Relaxed structures: Pbam Bi2Al4O9(100) on Cmc21 Bi2GeO5(100)

2 cells of Bi2Al4O9(100) on 3 of Bi2GeO5(100), with [001] along [010]; the film is strained by −0.8% and −3.4% in the plane and +1.7% along its normal. The learned potential PET-MAD placed the film on the substrate, for up to three pairs of terminations. DFT then relaxed up to 6 Å on each side of the interface, with the rest of the substrate held and the rest of the film rigid, and the same atoms of each slab alone.

The interface (40 Al, 56 Bi, 18 Ge and 180 O atoms), relaxed in r2SCAN+rVV10:
294
Lattice="0 5.4836 0 -16.068 0 0 0 0 57.6" pbc="T T F"
O -11.58 0.635 6.638
O -6.224 0.635 6.638
O -0.868 0.635 6.638
O -14.258 4.865 6.636
O -8.902 4.865 6.636
O -3.546 4.865 6.636
Bi -13.42 1.027 7.53
Bi -8.064 1.027 7.53
Bi -2.708 1.027 7.53
Bi -10.742 4.469 7.525
Bi -5.386 4.469 7.525
Bi -0.03 4.469 7.525
O -15.335 0.476 9.017
O -9.979 0.476 9.017
O -4.623 0.476 9.017
O -12.656 5.013 9.015
O -7.3 5.013 9.015
O -1.944 5.013 9.015
O -12.121 2.351 9.849
O -6.765 2.351 9.849
O -1.409 2.351 9.849
O -14.799 3.139 9.847
O -9.443 3.139 9.847
O -4.087 3.139 9.847
Ge -15.842 1.696 10.136
Ge -10.486 1.696 10.136
Ge -5.13 1.696 10.136
Ge -13.164 3.795 10.134
Ge -7.808 3.795 10.134
Ge -2.452 3.795 10.134
O -15.706 1.156 11.783
O -10.35 1.156 11.783
O -4.994 1.156 11.783
O -13.028 4.335 11.781
O -7.672 4.335 11.781
O -2.316 4.335 11.781
Bi -13.373 1.226 12.781
Bi -8.017 1.226 12.781
Bi -2.661 1.226 12.781
Bi -16.051 4.258 12.781
Bi -10.695 4.258 12.781
Bi -5.339 4.258 12.781
O -11.929 0.052 14.051
O -6.573 0.052 14.051
O -1.217 0.052 14.051
O -14.607 2.69 14.08
O -9.251 2.69 14.08
O -3.895 2.69 14.08
O -11.929 2.794 14.08
O -6.573 2.794 14.08
O -1.217 2.794 14.08
O -14.607 5.431 14.051
O -9.251 5.431 14.051
O -3.895 5.431 14.051
Bi -16.051 1.516 15.35
Bi -10.695 1.516 15.35
Bi -5.339 1.516 15.35
Bi -13.373 3.968 15.35
Bi -8.017 3.968 15.35
Bi -2.661 3.968 15.35
O -12.938 1.806 16.464
O -7.582 1.806 16.464
O -2.226 1.806 16.464
O -15.616 3.678 16.464
O -10.26 3.678 16.464
O -4.904 3.678 16.464
O -14.936 0.492 17.983
O -9.58 0.492 17.983
O -4.224 0.492 17.983
Ge -13.224 1.027 17.983
Ge -7.868 1.027 17.983
Ge -2.512 1.027 17.983
Ge -15.902 4.457 17.983
Ge -10.546 4.457 17.983
Ge -5.19 4.457 17.983
O -12.258 4.992 17.983
O -6.902 4.992 17.983
O -1.546 4.992 17.983
O -12.938 1.806 19.504
O -7.582 1.806 19.504
O -2.226 1.806 19.504
O -15.616 3.678 19.504
O -10.26 3.678 19.504
O -4.904 3.678 19.504
Bi -16.051 1.516 20.617
Bi -10.695 1.516 20.617
Bi -5.339 1.516 20.617
Bi -13.373 3.968 20.617
Bi -8.017 3.968 20.617
Bi -2.661 3.968 20.617
O -11.929 0.052 21.916
O -6.573 0.052 21.916
O -1.217 0.052 21.916
O -14.607 2.69 21.887
O -9.251 2.69 21.887
O -3.895 2.69 21.887
O -11.929 2.794 21.887
O -6.573 2.794 21.887
O -1.217 2.794 21.887
O -14.607 5.431 21.916
O -9.251 5.431 21.916
O -3.895 5.431 21.916
Bi -13.373 1.226 23.186
Bi -8.017 1.226 23.186
Bi -2.661 1.226 23.186
Bi -16.051 4.258 23.186
Bi -10.695 4.258 23.186
Bi -5.339 4.258 23.186
O -10.342 1.143 23.975
O -2.308 4.339 23.976
O -15.845 0.95 24.375
O -7.804 4.535 24.375
O -4.58 0.765 24.699
O -12.613 4.717 24.698
O -6.712 2.244 25.431
O -14.744 3.236 25.427
Ge -10.542 1.484 25.656
Ge -2.51 4.001 25.657
Ge -15.902 1.954 25.768
O -12.185 2.092 25.831
O -4.152 3.391 25.831
Ge -7.866 3.53 25.768
Ge -5.04 1.849 25.97
Ge -13.074 3.634 25.969
O -1.366 2.717 26.166
O -9.403 2.774 26.16
O -10.095 0.109 26.614
O -2.066 5.378 26.614
O -15.402 1.284 27.356
O -7.367 4.199 27.357
O -5.27 1.62 27.678
O -13.307 3.862 27.676
Bi -8.603 0.37 28.142
Bi -0.573 5.114 28.141
Bi -14.072 2.184 29.044
Bi -6.037 3.298 29.044
O -12.207 1.37 29.12
O -4.172 4.114 29.121
O -1.963 0.717 29.268
O -9.995 4.768 29.268
O -15.032 0.268 29.9
O -6.996 5.215 29.901
Bi -3.981 0.534 30.016
Bi -12.014 4.95 30.014
Bi -1.214 2.687 30.357
Bi -9.248 2.796 30.357
Al -15.58 0.035 31.609
O -2.867 2.675 31.583
O -10.901 2.808 31.583
Al -7.546 5.448 31.609
O -11.065 0.029 31.761
O -8.634 1.338 31.781
O -0.601 4.145 31.782
O -3.031 5.454 31.762
O -0.596 1.406 31.856
O -8.629 4.077 31.856
O -6.268 0.021 32.748
O -14.302 5.466 32.748
Al -10.408 1.358 32.826
Al -2.373 4.125 32.826
Al -2.36 1.316 32.869
Al -10.393 4.167 32.868
O -11.987 1.394 33.826
O -3.94 1.369 33.845
O -11.975 4.113 33.842
O -3.954 4.088 33.823
O -9.633 0.02 33.86
O -9.766 2.743 33.877
O -1.732 2.74 33.877
O -1.599 5.462 33.86
Al -13.062 0.007 33.963
Al -5.028 5.476 33.963
Bi -7.583 2.717 34.084
Bi -15.617 2.758 34.084
Bi -11.645 2.741 35.421
Bi -3.611 2.746 35.421
Al -1.027 0.001 35.518
Al -9.061 5.481 35.518
O -13.671 0 35.614
O -13.789 2.742 35.594
O -5.755 2.738 35.594
O -5.637 5.479 35.614
O -16.018 1.388 35.687
O -7.986 1.382 35.703
O -16.023 4.096 35.704
O -7.987 4.09 35.688
Al -14.359 1.323 36.699
Al -6.325 1.323 36.699
Al -14.368 4.155 36.696
Al -6.334 4.155 36.696
O -10.346 5.478 36.696
O -2.312 5.478 36.696
O -12.697 1.389 37.684
O -4.663 1.389 37.684
O -12.71 4.105 37.689
O -4.676 4.105 37.689
O -14.933 2.732 37.807
O -6.899 2.732 37.807
O -15.071 5.478 37.775
O -7.037 5.478 37.775
Al -11.625 0.004 37.877
Al -3.591 0.004 37.877
Bi -9.045 2.755 38.002
Bi -1.011 2.755 38.002
Bi -13.062 2.751 39.306
Bi -5.027 2.751 39.306
Al -15.643 0.006 39.431
Al -7.609 0.006 39.431
O -10.916 2.733 39.501
O -2.882 2.733 39.501
O -11.054 5.478 39.533
O -3.02 5.478 39.533
O -8.682 1.39 39.621
O -0.648 1.39 39.621
O -8.693 4.107 39.62
O -0.658 4.107 39.62
O -14.363 0.002 40.61
O -6.329 0.002 40.61
Al -10.342 1.323 40.608
Al -2.308 1.323 40.608
Al -10.351 4.156 40.613
Al -2.317 4.156 40.613
O -11.999 1.375 41.602
O -3.965 1.375 41.602
O -12.01 4.092 41.601
O -3.976 4.092 41.601
O -9.638 0.001 41.686
O -1.604 0.001 41.686
O -9.777 2.746 41.721
O -1.742 2.746 41.721
Al -13.084 5.478 41.79
Al -5.05 5.478 41.79
Bi -15.665 2.729 41.913
Bi -7.631 2.729 41.913
Bi -11.648 2.727 43.221
Bi -3.614 2.727 43.221
Al -9.066 5.477 43.342
Al -1.032 5.477 43.342
O -13.656 0.001 43.447
O -5.622 0.001 43.447
O -13.793 2.745 43.412
O -5.759 2.745 43.412
O -16.017 1.375 43.531
O -7.983 1.375 43.531
O -16.027 4.091 43.533
O -7.993 4.091 43.533
Al -14.359 1.323 44.524
Al -6.325 1.323 44.524
Al -14.368 4.155 44.521
Al -6.334 4.155 44.521
O -10.346 5.478 44.521
O -2.312 5.478 44.521
O -12.687 1.392 45.49
O -4.653 1.392 45.49
O -12.675 4.088 45.526
O -4.641 4.088 45.526
O -15.088 5.477 45.539
O -7.054 5.477 45.539
O -14.923 2.751 45.635
O -6.889 2.751 45.635
Al -11.634 0.011 45.717
Al -3.6 0.011 45.717
Bi -9.042 2.732 45.814
Bi -1.008 2.732 45.814
Bi -13.065 2.749 47.141
Bi -5.031 2.749 47.141
Al -15.573 5.41 47.209
Al -7.539 5.41 47.209
O -8.554 1.356 47.383
O -0.52 1.356 47.383
O -10.836 2.685 47.45
O -2.802 2.685 47.45
O -8.739 4.137 47.368
O -0.706 4.137 47.368
O -11.298 0.044 47.514
O -3.264 0.044 47.514
O -14.112 5.208 48.09
O -6.078 5.208 48.09
Al -9.96 1.327 48.479
Al -1.927 1.327 48.479
Al -10.164 4.089 48.569
Al -2.13 4.089 48.569
Al -12.612 5.463 48.858
Al -4.578 5.463 48.858
O -12.014 3.985 49.515
O -3.981 3.985 49.515
O -9.741 5.471 49.541
O -1.706 5.471 49.541
O -9.759 2.666 49.7
O -1.725 2.666 49.7
O -12.531 1.348 49.876
O -4.497 1.348 49.876
Bi -11.409 2.641 50.954
Bi -3.374 2.641 50.954

The strained slab of Pbam Bi2Al4O9(100) alone (40 Al, 20 Bi and 90 O atoms), relaxed in r2SCAN+rVV10:
150
Lattice="0 5.4836 0 -16.068 0 0 0 0 34.56" pbc="T T F"
Bi -9.289 2.649 6.934
Bi -1.255 2.645 6.936
O -8.184 1.337 7.992
O -0.145 1.349 8.008
O -10.934 2.659 8.182
O -2.901 2.666 8.181
O -10.947 5.467 8.348
O -2.914 5.476 8.347
O -8.681 3.977 8.379
O -0.653 3.986 8.37
Al -8.082 5.462 9.019
Al -0.047 5.463 9.021
Al -10.527 4.082 9.318
Al -2.494 4.09 9.315
Al -10.727 1.32 9.411
Al -2.693 1.327 9.411
O -14.618 5.231 9.799
O -6.584 5.246 9.798
O -9.393 0.046 10.371
O -1.359 0.047 10.372
O -9.852 2.681 10.441
O -1.818 2.688 10.438
O -12.132 1.352 10.511
O -4.095 1.357 10.513
O -11.957 4.134 10.515
O -3.925 4.138 10.511
Al -13.154 5.412 10.683
Al -5.12 5.417 10.682
Bi -15.662 2.741 10.751
Bi -7.628 2.739 10.752
Bi -11.654 2.734 12.073
Bi -3.619 2.742 12.073
Al -9.054 0.011 12.173
Al -1.02 0.012 12.173
O -13.805 2.751 12.249
O -5.771 2.752 12.249
O -16.035 1.394 12.399
O -8.001 1.393 12.399
O -16.054 4.084 12.366
O -8.021 4.084 12.366
O -13.643 5.476 12.353
O -5.609 5.476 12.353
Al -14.359 1.321 13.371
Al -6.325 1.321 13.371
Al -14.367 4.154 13.368
Al -6.333 4.154 13.368
O -10.346 5.476 13.368
O -2.312 5.476 13.368
O -12.697 1.388 14.356
O -4.663 1.388 14.356
O -12.71 4.104 14.361
O -4.676 4.104 14.361
O -15.071 5.476 14.447
O -7.037 5.476 14.447
Al -11.625 0.002 14.549
Al -3.591 0.002 14.549
O -14.933 2.731 14.479
O -6.899 2.731 14.479
Bi -9.045 2.754 14.674
Bi -1.011 2.754 14.674
Bi -13.061 2.75 15.979
Bi -5.027 2.75 15.979
Al -15.643 0.004 16.104
Al -7.609 0.004 16.104
O -10.916 2.732 16.174
O -2.882 2.732 16.174
O -11.054 5.477 16.206
O -3.02 5.477 16.206
O -8.682 1.389 16.293
O -0.648 1.389 16.293
O -8.692 4.106 16.292
O -0.658 4.106 16.292
O -14.363 0.001 17.283
O -6.329 0.001 17.283
Al -10.342 1.322 17.281
Al -2.308 1.322 17.281
Al -10.351 4.155 17.285
Al -2.317 4.155 17.285
O -11.999 1.373 18.275
O -3.965 1.373 18.275
O -12.01 4.09 18.274
O -3.976 4.09 18.274
O -9.637 0 18.358
O -1.603 0 18.358
O -9.776 2.745 18.393
O -1.742 2.745 18.393
Al -13.084 5.476 18.462
Al -5.05 5.476 18.462
Bi -15.665 2.728 18.585
Bi -7.631 2.728 18.585
Bi -11.648 2.726 19.893
Bi -3.614 2.726 19.893
Al -9.066 5.476 20.014
Al -1.032 5.476 20.014
O -13.656 -0.001 20.119
O -5.622 -0.001 20.119
O -13.793 2.744 20.084
O -5.759 2.744 20.084
O -16.017 1.373 20.203
O -7.983 1.373 20.203
O -16.027 4.09 20.206
O -7.993 4.09 20.206
Al -14.359 1.321 21.197
Al -6.325 1.321 21.197
Al -14.367 4.154 21.193
Al -6.333 4.154 21.193
O -10.346 5.476 21.194
O -2.312 5.476 21.194
O -12.687 1.391 22.162
O -4.653 1.391 22.162
O -12.675 4.087 22.199
O -4.641 4.087 22.199
O -15.088 5.476 22.211
O -7.054 5.476 22.211
O -14.922 2.75 22.307
O -6.888 2.75 22.307
Al -11.634 0.01 22.39
Al -3.6 0.01 22.39
Bi -9.042 2.731 22.486
Bi -1.008 2.731 22.486
Bi -13.065 2.747 23.814
Bi -5.03 2.747 23.814
Al -15.573 5.409 23.881
Al -7.539 5.409 23.881
O -8.739 4.136 24.04
O -0.705 4.136 24.04
O -8.554 1.355 24.055
O -0.52 1.355 24.055
O -10.835 2.683 24.122
O -2.801 2.683 24.122
O -11.298 0.043 24.186
O -3.264 0.043 24.186
O -14.112 5.207 24.762
O -6.078 5.207 24.762
Al -9.96 1.325 25.152
Al -1.926 1.325 25.152
Al -10.164 4.088 25.241
Al -2.13 4.088 25.241
Al -12.612 5.462 25.531
Al -4.578 5.462 25.531
O -12.014 3.984 26.188
O -3.98 3.984 26.188
O -9.74 5.47 26.213
O -1.706 5.47 26.213
O -9.759 2.665 26.373
O -1.725 2.665 26.373
O -12.531 1.347 26.548
O -4.497 1.347 26.548
Bi -11.408 2.64 27.626
Bi -3.374 2.64 27.626
